Relaxed surfaces of GaCu17P9 (I-4m2)

Miller indices refer to the conventional cell with roughly a = 11.6 Å, c = 5.5 Å. A slab's termination, or an adsorbate's site, needn't be the most stable one. Unless it was free, the lattice is the bulk crystal's, which may come from another functional.

A (301) slab (51 Cu, 3 Ga and 27 P atoms), relaxed in r2SCAN with the first 45 atoms held:
81
Lattice="11.6102 0 0 5.7905 10.0632 0 0 0 22.084" pbc="T T F"
Ga 9.673 5.594 5.357
Cu 3.877 2.242 6.239
Cu 7.763 2.284 6.277
Cu 11.605 2.266 6.328
Cu 5.852 5.59 6.277
Cu 7.752 8.929 6.328
Cu 15.48 8.953 6.335
Cu 13.51 5.6 6.391
Cu 11.592 8.917 6.391
P 7.798 4.51 6.544
P 11.56 4.497 6.512
P 9.663 7.777 6.512
P 1.945 1.125 6.585
P 5.815 1.13 6.581
P 9.681 1.133 6.61
P 3.879 4.476 6.581
P 5.81 7.826 6.61
P 13.549 7.836 6.579
Cu 0.021 0.012 7.344
Cu 3.877 0.024 7.413
Cu 7.741 0.078 7.375
Cu 1.954 3.348 7.413
Cu 5.803 3.356 7.413
Cu 3.928 6.671 7.375
Cu 9.682 3.404 7.465
Cu 11.447 6.62 7.464
Cu 7.779 6.694 7.465
Cu 1.941 1.123 8.992
Cu 5.809 1.115 8.982
Cu 9.68 1.117 8.989
Cu 3.864 4.479 8.982
Cu 7.747 4.48 8.984
Cu 11.61 4.481 8.981
Cu 5.796 7.833 8.989
Cu 9.675 7.828 8.981
Ga 13.54 7.831 8.985
P 0.014 0.008 9.733
P 3.875 0.007 9.773
P 7.736 0.044 9.784
P 1.938 3.355 9.773
P 5.805 3.357 9.775
P 9.672 3.359 9.778
P 3.897 6.683 9.784
P 7.735 6.708 9.778
P 11.574 6.693 9.799
Cu 3.869 2.237 10.613
Cu 7.746 2.292 10.647
Cu 5.85 5.571 10.647
Cu 11.609 2.308 10.663
Cu 13.549 5.517 10.683
Cu 9.6 5.552 10.709
Cu 7.79 8.911 10.663
Cu 15.472 8.948 10.724
Cu 11.539 8.992 10.683
Ga 0.003 0.002 12.113
Cu 7.757 0.02 12.134
Cu 9.682 3.338 12.145
Cu 5.8 3.354 12.141
Cu 3.886 6.714 12.134
Cu 7.722 6.728 12.145
Cu 11.597 6.707 12.106
Cu 3.853 0.007 12.152
Cu 1.928 3.336 12.152
P 3.873 2.24 12.97
P 7.735 2.245 12.995
P 5.803 5.585 12.995
P 13.548 5.584 13.019
P 11.597 8.958 13.019
P 11.611 2.256 13.138
P 9.662 5.588 13.081
P 7.747 8.938 13.138
Cu 13.523 7.821 13.164
P 15.463 8.943 13.194
Cu 1.945 1.125 13.342
Cu 5.805 1.121 13.277
Cu 9.667 1.128 13.335
Cu 3.867 4.472 13.277
Cu 7.737 4.474 13.299
Cu 11.605 4.503 13.267
Cu 5.799 7.816 13.335
Cu 9.691 7.813 13.267

A (301) slab with H2O added as an adsorbate (51 Cu, 3 Ga, 2 H, 1 O and 27 P atoms), relaxed in r2SCAN with the first 45 atoms held:
84
Lattice="11.6102 0 0 5.7905 10.0632 0 0 0 22.084" pbc="T T F"
Ga 9.673 5.594 5.357
Cu 3.877 2.242 6.239
Cu 7.763 2.284 6.277
Cu 11.605 2.266 6.328
Cu 5.852 5.59 6.277
Cu 7.752 8.929 6.328
Cu 15.48 8.953 6.335
Cu 13.51 5.6 6.391
Cu 11.592 8.917 6.391
P 7.798 4.51 6.544
P 11.56 4.497 6.512
P 9.663 7.777 6.512
P 1.945 1.125 6.585
P 5.815 1.13 6.581
P 9.681 1.133 6.61
P 3.879 4.476 6.581
P 5.81 7.826 6.61
P 13.549 7.836 6.579
Cu 0.021 0.012 7.344
Cu 3.877 0.024 7.413
Cu 7.741 0.078 7.375
Cu 1.954 3.348 7.413
Cu 5.803 3.356 7.413
Cu 3.928 6.671 7.375
Cu 9.682 3.404 7.465
Cu 11.447 6.62 7.464
Cu 7.779 6.694 7.465
Cu 1.941 1.123 8.992
Cu 5.809 1.115 8.982
Cu 9.68 1.117 8.989
Cu 3.864 4.479 8.982
Cu 7.747 4.48 8.984
Cu 11.61 4.481 8.981
Cu 5.796 7.833 8.989
Cu 9.675 7.828 8.981
Ga 13.54 7.831 8.985
P 0.014 0.008 9.733
P 3.875 0.007 9.773
P 7.736 0.044 9.784
P 1.938 3.355 9.773
P 5.805 3.357 9.775
P 9.672 3.359 9.778
P 3.897 6.683 9.784
P 7.735 6.708 9.778
P 11.574 6.693 9.799
Cu 3.869 2.237 10.601
Cu 7.747 2.293 10.63
Cu 11.612 2.311 10.666
Cu 13.55 5.512 10.704
Cu 5.85 5.565 10.657
Cu 9.596 5.551 10.737
Cu 7.801 8.912 10.676
Cu 11.538 8.98 10.659
Cu 15.448 8.952 10.753
Cu 7.688 0.059 12.133
Cu 9.691 3.337 12.142
Cu 3.903 6.71 12.128
Cu 7.716 6.733 12.141
Cu 11.595 6.692 12.103
Ga 5.794 10.043 12.108
Cu 3.903 0.032 12.156
Cu 1.932 3.334 12.155
Cu 5.801 3.305 12.151
P 3.889 2.228 12.947
P 7.726 2.237 12.972
P 5.805 5.587 13.004
P 13.551 5.59 13.048
P 11.6 8.972 12.989
P 11.61 2.248 13.143
P 9.669 5.589 13.127
Cu 13.534 7.837 13.079
Cu 7.738 4.469 13.25
Cu 9.694 7.821 13.221
P 7.746 8.932 13.159
P 15.472 8.935 13.246
Cu 1.952 1.117 13.308
Cu 9.66 1.116 13.288
Cu 3.873 4.464 13.252
Cu 11.611 4.495 13.273
Cu 5.804 7.811 13.364
Cu 5.79 1.129 13.611
O 6.083 0.995 15.769
H 6.948 1.384 15.944
H 6.18 0.057 15.967

A (301) slab with H2O added as an adsorbate (51 Cu, 3 Ga, 2 H, 1 O and 27 P atoms), relaxed in r2SCAN with the first 45 atoms held:
84
Lattice="11.6102 0 0 5.7905 10.0632 0 0 0 22.084" pbc="T T F"
Cu 1.945 1.125 6.276
Cu 5.802 1.121 6.341
Cu 9.668 1.128 6.269
Cu 3.865 4.47 6.341
Cu 7.738 4.475 6.298
Cu 11.602 4.506 6.322
Cu 5.8 7.817 6.269
Cu 9.692 7.809 6.322
Cu 13.517 7.817 6.399
P 15.461 8.941 6.447
P 11.61 2.258 6.486
P 7.748 8.937 6.486
P 7.736 2.245 6.635
P 5.804 5.586 6.635
P 9.658 5.585 6.593
P 13.549 5.581 6.625
P 11.595 8.96 6.625
P 3.869 2.238 6.694
Cu 5.804 3.357 7.448
Ga -0.001 -0.001 7.483
Cu 7.767 0.008 7.455
Cu 9.688 3.336 7.454
Cu 13.526 3.338 7.45
Cu 3.881 6.728 7.455
Cu 7.723 6.733 7.454
Cu 11.601 6.709 7.473
Cu 9.639 10.058 7.45
Cu 7.737 2.297 9
Cu 13.54 5.54 8.981
Cu 5.85 5.56 9
Cu 9.621 5.564 8.994
Cu 15.471 8.947 9.018
Cu 11.555 8.973 8.981
Cu 3.874 2.24 9.08
Cu 11.61 2.291 9.056
Cu 7.776 8.921 9.056
P 3.875 0.007 9.811
P 7.736 0.044 9.8
P 1.938 3.355 9.811
P 5.805 3.357 9.809
P 9.672 3.359 9.806
P 3.897 6.683 9.8
P 7.735 6.708 9.806
P 11.574 6.693 9.785
P 0.014 0.008 9.851
Cu 1.938 1.122 10.696
Cu 5.806 1.099 10.703
Cu 9.688 1.124 10.69
Cu 3.848 4.482 10.703
Cu 7.755 4.487 10.701
Cu 11.616 4.474 10.701
Cu 5.804 7.837 10.675
Cu 9.67 7.835 10.718
Ga 13.533 7.828 10.657
Cu 9.682 3.337 12.112
Cu 7.713 6.741 12.109
Cu 11.55 6.685 12.126
Cu 0.014 0.006 12.223
Cu 3.872 0.082 12.161
Cu 7.747 0.068 12.196
Cu 2.002 3.318 12.162
Cu 5.746 3.323 12.153
Cu 3.924 6.683 12.195
P 1.943 1.123 13.098
P 5.813 1.129 13.085
P 9.679 1.123 13.082
P 3.88 4.477 13.085
P 7.764 4.493 13.094
P 11.608 4.475 13.102
P 5.799 7.833 13.057
P 9.664 7.815 13.136
P 13.547 7.838 13.078
Cu 13.535 5.593 13.216
Cu 11.59 8.942 13.224
Cu 7.748 2.275 13.294
Cu 11.615 2.252 13.26
Cu 5.836 5.586 13.297
Cu 7.748 8.943 13.275
Cu 15.476 8.951 13.282
Cu 3.876 2.243 13.44
Ga 9.684 5.59 13.83
H 10.506 4.501 16.043
O 9.734 5.08 15.971
H 8.965 4.514 16.123

A (301) slab with NH3 added as an adsorbate (51 Cu, 3 Ga, 3 H, 1 N and 27 P atoms), relaxed in r2SCAN with the first 45 atoms held:
85
Lattice="11.6102 0 0 5.7905 10.0632 0 0 0 22.084" pbc="T T F"
Cu 1.945 1.125 6.276
Cu 5.802 1.121 6.341
Cu 9.668 1.128 6.269
Cu 3.865 4.47 6.341
Cu 7.738 4.475 6.298
Cu 11.602 4.506 6.322
Cu 5.8 7.817 6.269
Cu 9.692 7.809 6.322
Cu 13.517 7.817 6.399
P 15.461 8.941 6.447
P 11.61 2.258 6.486
P 7.748 8.937 6.486
P 7.736 2.245 6.635
P 5.804 5.586 6.635
P 9.658 5.585 6.593
P 13.549 5.581 6.625
P 11.595 8.96 6.625
P 3.869 2.238 6.694
Cu 5.804 3.357 7.448
Ga -0.001 -0.001 7.483
Cu 7.767 0.008 7.455
Cu 9.688 3.336 7.454
Cu 13.526 3.338 7.45
Cu 3.881 6.728 7.455
Cu 7.723 6.733 7.454
Cu 11.601 6.709 7.473
Cu 9.639 10.058 7.45
Cu 7.737 2.297 9
Cu 13.54 5.54 8.981
Cu 5.85 5.56 9
Cu 9.621 5.564 8.994
Cu 15.471 8.947 9.018
Cu 11.555 8.973 8.981
Cu 3.874 2.24 9.08
Cu 11.61 2.291 9.056
Cu 7.776 8.921 9.056
P 3.875 0.007 9.811
P 7.736 0.044 9.8
P 1.938 3.355 9.811
P 5.805 3.357 9.809
P 9.672 3.359 9.806
P 3.897 6.683 9.8
P 7.735 6.708 9.806
P 11.574 6.693 9.785
P 0.014 0.008 9.851
Cu 1.935 1.119 10.648
Cu 5.81 1.1 10.666
Cu 9.684 1.133 10.687
Cu 3.851 4.487 10.666
Cu 7.739 4.476 10.675
Cu 11.633 4.455 10.677
Cu 5.812 7.829 10.687
Ga 13.518 7.818 10.673
Cu 9.663 7.861 10.677
Cu 9.678 3.425 12.12
Cu 11.392 6.588 12.107
Cu 7.796 6.68 12.12
Cu 0.01 0.005 12.237
Cu 3.874 0.142 12.172
Cu 7.743 0.066 12.209
Cu 2.056 3.287 12.172
Cu 5.699 3.295 12.167
Cu 3.919 6.678 12.209
P 1.949 1.127 13.037
P 5.802 1.13 13.037
P 3.874 4.465 13.038
P 9.677 1.128 13.058
P 7.806 4.514 13.11
P 5.804 7.825 13.058
P 13.544 7.833 13.081
Cu 11.616 2.28 13.197
P 11.542 4.504 13.157
Cu 13.497 5.579 13.157
P 9.661 7.757 13.157
Cu 7.77 8.931 13.198
Cu 11.567 8.916 13.156
Cu 7.742 2.293 13.258
Cu 5.849 5.567 13.257
Cu 15.476 8.95 13.286
Cu 3.865 2.235 13.772
Ga 9.667 5.59 14.221
N 3.922 2.257 15.833
H 3.944 1.317 16.209
H 3.11 2.726 16.218
H 4.746 2.743 16.166

A (301) slab with NH3 added as an adsorbate (51 Cu, 3 Ga, 3 H, 1 N and 27 P atoms), relaxed in r2SCAN with the first 45 atoms held:
85
Lattice="11.6102 0 0 5.7905 10.0632 0 0 0 22.084" pbc="T T F"
Ga 9.673 5.594 5.357
Cu 3.877 2.242 6.239
Cu 7.763 2.284 6.277
Cu 11.605 2.266 6.328
Cu 5.852 5.59 6.277
Cu 7.752 8.929 6.328
Cu 15.48 8.953 6.335
Cu 13.51 5.6 6.391
Cu 11.592 8.917 6.391
P 7.798 4.51 6.544
P 11.56 4.497 6.512
P 9.663 7.777 6.512
P 1.945 1.125 6.585
P 5.815 1.13 6.581
P 9.681 1.133 6.61
P 3.879 4.476 6.581
P 5.81 7.826 6.61
P 13.549 7.836 6.579
Cu 0.021 0.012 7.344
Cu 3.877 0.024 7.413
Cu 7.741 0.078 7.375
Cu 1.954 3.348 7.413
Cu 5.803 3.356 7.413
Cu 3.928 6.671 7.375
Cu 9.682 3.404 7.465
Cu 11.447 6.62 7.464
Cu 7.779 6.694 7.465
Cu 1.941 1.123 8.992
Cu 5.809 1.115 8.982
Cu 9.68 1.117 8.989
Cu 3.864 4.479 8.982
Cu 7.747 4.48 8.984
Cu 11.61 4.481 8.981
Cu 5.796 7.833 8.989
Cu 9.675 7.828 8.981
Ga 13.54 7.831 8.985
P 0.014 0.008 9.733
P 3.875 0.007 9.773
P 7.736 0.044 9.784
P 1.938 3.355 9.773
P 5.805 3.357 9.775
P 9.672 3.359 9.778
P 3.897 6.683 9.784
P 7.735 6.708 9.778
P 11.574 6.693 9.799
Cu 3.868 2.236 10.631
Cu 7.785 8.916 10.615
Cu 11.55 9.001 10.642
Cu 7.746 2.293 10.667
Cu 11.611 2.311 10.674
Cu 9.605 5.546 10.665
Cu 13.531 5.519 10.719
Cu 5.856 5.571 10.665
Cu 15.473 8.946 10.734
Cu 7.763 0.02 12.135
Ga 11.598 0.018 12.117
Cu 1.937 3.335 12.145
Cu 9.684 3.332 12.142
Cu 5.799 3.356 12.139
Cu 3.888 6.7 12.122
Cu 11.504 6.761 12.116
Cu 7.795 6.759 12.153
Cu 9.65 10.005 12.154
P 3.873 2.238 12.992
P 7.737 2.243 13.029
P 5.802 5.587 13.016
P 9.662 5.61 13.03
P 11.584 8.947 12.969
P 13.556 5.582 13.064
Cu 13.514 7.812 13.098
P 7.774 8.923 13.055
Cu 5.799 1.11 13.236
P 11.613 2.263 13.192
Cu 11.604 4.516 13.189
P 15.456 8.934 13.231
Cu 1.948 1.109 13.293
Cu 9.672 1.123 13.331
Cu 3.872 4.468 13.28
Cu 7.744 4.487 13.252
Cu 5.813 7.823 13.27
Cu 9.727 7.807 13.743
N 9.703 7.891 15.804
H 9.579 8.843 16.131
H 8.946 7.334 16.184
H 10.571 7.54 16.192

A (301) slab with NH3 added as an adsorbate (51 Cu, 3 Ga, 3 H, 1 N and 27 P atoms), relaxed in r2SCAN with the first 45 atoms held:
85
Lattice="11.6102 0 0 5.7905 10.0632 0 0 0 22.084" pbc="T T F"
Cu 1.945 1.125 6.276
Cu 5.802 1.121 6.341
Cu 9.668 1.128 6.269
Cu 3.865 4.47 6.341
Cu 7.738 4.475 6.298
Cu 11.602 4.506 6.322
Cu 5.8 7.817 6.269
Cu 9.692 7.809 6.322
Cu 13.517 7.817 6.399
P 15.461 8.941 6.447
P 11.61 2.258 6.486
P 7.748 8.937 6.486
P 7.736 2.245 6.635
P 5.804 5.586 6.635
P 9.658 5.585 6.593
P 13.549 5.581 6.625
P 11.595 8.96 6.625
P 3.869 2.238 6.694
Cu 5.804 3.357 7.448
Ga -0.001 -0.001 7.483
Cu 7.767 0.008 7.455
Cu 9.688 3.336 7.454
Cu 13.526 3.338 7.45
Cu 3.881 6.728 7.455
Cu 7.723 6.733 7.454
Cu 11.601 6.709 7.473
Cu 9.639 10.058 7.45
Cu 7.737 2.297 9
Cu 13.54 5.54 8.981
Cu 5.85 5.56 9
Cu 9.621 5.564 8.994
Cu 15.471 8.947 9.018
Cu 11.555 8.973 8.981
Cu 3.874 2.24 9.08
Cu 11.61 2.291 9.056
Cu 7.776 8.921 9.056
P 3.875 0.007 9.811
P 7.736 0.044 9.8
P 1.938 3.355 9.811
P 5.805 3.357 9.809
P 9.672 3.359 9.806
P 3.897 6.683 9.8
P 7.735 6.708 9.806
P 11.574 6.693 9.785
P 0.014 0.008 9.851
Cu 1.939 1.121 10.701
Cu 5.804 1.099 10.707
Cu 9.689 1.117 10.691
Cu 3.847 4.482 10.707
Cu 7.758 4.487 10.701
Cu 11.614 4.474 10.7
Cu 5.801 7.841 10.691
Cu 9.67 7.835 10.7
Ga 13.536 7.828 10.666
Cu 9.683 3.323 12.113
Cu 7.709 6.735 12.113
Cu 11.549 6.679 12.136
Cu 0.009 0.005 12.218
Cu 3.872 0.08 12.162
Cu 7.751 0.071 12.19
Cu 2.001 3.316 12.162
Cu 5.746 3.323 12.153
Cu 3.927 6.682 12.19
P 1.942 1.123 13.108
P 5.814 1.131 13.093
P 9.679 1.119 13.091
P 3.88 4.476 13.093
P 7.766 4.491 13.077
P 11.607 4.471 13.088
P 5.797 7.831 13.091
P 9.664 7.83 13.088
P 13.547 7.835 13.096
Cu 13.537 5.59 13.214
Cu 11.597 8.945 13.214
Cu 11.615 2.248 13.261
Cu 7.748 2.274 13.3
Cu 5.835 5.582 13.3
Cu 7.742 8.946 13.261
Cu 15.474 8.949 13.286
Cu 3.876 2.241 13.437
Ga 9.683 5.6 13.806
N 9.716 5.619 15.913
H 10.546 6.099 16.246
H 9.724 4.671 16.275
H 8.898 6.099 16.275

A (301) slab (51 Cu, 3 Ga and 27 P atoms), relaxed in r2SCAN with the first 45 atoms held:
81
Lattice="11.6102 0 0 5.7905 10.0632 0 0 0 22.084" pbc="T T F"
Cu 1.945 1.125 6.276
Cu 5.802 1.121 6.341
Cu 9.668 1.128 6.269
Cu 3.865 4.47 6.341
Cu 7.738 4.475 6.298
Cu 11.602 4.506 6.322
Cu 5.8 7.817 6.269
Cu 9.692 7.809 6.322
Cu 13.517 7.817 6.399
P 15.461 8.941 6.447
P 11.61 2.258 6.486
P 7.748 8.937 6.486
P 7.736 2.245 6.635
P 5.804 5.586 6.635
P 9.658 5.585 6.593
P 13.549 5.581 6.625
P 11.595 8.96 6.625
P 3.869 2.238 6.694
Cu 5.804 3.357 7.448
Ga -0.001 -0.001 7.483
Cu 7.767 0.008 7.455
Cu 9.688 3.336 7.454
Cu 13.526 3.338 7.45
Cu 3.881 6.728 7.455
Cu 7.723 6.733 7.454
Cu 11.601 6.709 7.473
Cu 9.639 10.058 7.45
Cu 7.737 2.297 9
Cu 13.54 5.54 8.981
Cu 5.85 5.56 9
Cu 9.621 5.564 8.994
Cu 15.471 8.947 9.018
Cu 11.555 8.973 8.981
Cu 3.874 2.24 9.08
Cu 11.61 2.291 9.056
Cu 7.776 8.921 9.056
P 3.875 0.007 9.811
P 7.736 0.044 9.8
P 1.938 3.355 9.811
P 5.805 3.357 9.809
P 9.672 3.359 9.806
P 3.897 6.683 9.8
P 7.735 6.708 9.806
P 11.574 6.693 9.785
P 0.014 0.008 9.851
Cu 1.943 1.124 10.686
Cu 5.8 1.102 10.696
Cu 9.684 1.135 10.672
Cu 3.848 4.477 10.696
Cu 7.745 4.479 10.655
Cu 11.622 4.463 10.655
Cu 5.814 7.827 10.672
Cu 9.665 7.847 10.655
Ga 13.521 7.819 10.672
Cu 9.68 3.408 12.126
Cu 11.427 6.608 12.117
Cu 7.782 6.69 12.126
Cu 0.015 0.008 12.235
Cu 3.872 0.028 12.179
Cu 7.743 0.072 12.207
Cu 1.957 3.341 12.179
Cu 5.791 3.349 12.172
Cu 3.925 6.675 12.207
P 9.677 1.127 13.033
P 5.804 7.825 13.033
P 1.938 1.12 13.07
P 5.816 1.124 13.064
P 3.875 4.48 13.065
P 7.8 4.511 13.065
P 11.553 4.498 13.099
P 9.661 7.77 13.099
P 13.551 7.836 13.075
Cu 13.503 5.598 13.21
Cu 11.586 8.911 13.209
Cu 7.759 2.286 13.315
Cu 11.601 2.267 13.269
Cu 5.852 5.585 13.315
Cu 7.751 8.924 13.271
Cu 15.48 8.952 13.29
Cu 3.875 2.241 13.374
Ga 9.676 5.595 14.256
